Relaxed crystal structures

Cs2PtF6 (Fm-3m), relaxed in HSE06:
{"group": "Fm-3m", "cell": {"a": 9.208}, "sites": [["Cs", "8c", 0.25, 0.25, 0.25], ["Pt", "4a", 0, 0, 0], ["F", "24e", 0.2102, 0, 0]]}

K2PtF6 (P-3m1), relaxed in HSE06:
{"group": "P-3m1", "cell": {"a": 5.844, "c": 4.703}, "sites": [["K", "2d", "1/3", "2/3", 0.7135], ["Pt", "1a", 0, 0, 0], ["F", "6i", 0.1607, -0.1607, 0.2224]]}

Tl2PtF6 (P-3m1), relaxed in HSE06:
{"group": "P-3m1", "cell": {"a": 6.062, "c": 4.98}, "sites": [["Tl", "2d", "1/3", "2/3", 0.7114], ["Pt", "1a", 0, 0, 0], ["F", "6i", 0.1544, -0.1544, 0.2127]]}

Tl2PtF6 (Fm-3m), relaxed in HSE06:
{"group": "Fm-3m", "cell": {"a": 8.829}, "sites": [["Tl", "8c", 0.25, 0.25, 0.25], ["Pt", "4a", 0, 0, 0], ["F", "24e", 0.219, 0, 0]]}

Hg2PtF6 (R-3), relaxed in HSE06:
{"group": "R-3", "cell": {"a": 8.121, "c": 8.949}, "sites": [["Hg", "6c", 0, 0, 0.3583], ["Pt", "3a", 0, 0, 0], ["F", "18f", 0.1388, -0.0673, 0.1391]]}

PbPtF4 (I4/mcm), relaxed in HSE06:
{"group": "I4/mcm", "cell": {"a": 6.032, "c": 10.711}, "sites": [["Pb", "4a", 0, 0, 0.25], ["Pt", "4d", 0, 0.5, 0], ["F", "16l", 0.1623, 0.6623, 0.1331]]}

Hg2PtF6 (I4/mmm), relaxed in HSE06:
{"group": "I4/mmm", "cell": {"a": 6.375, "c": 10.734}, "sites": [["Hg", "4e", 0, 0, 0.3825], ["Pt", "2a", 0, 0, 0], ["F", "4e", 0, 0, 0.1816], ["F", "8h", 0.2141, 0.2141, 0]]}
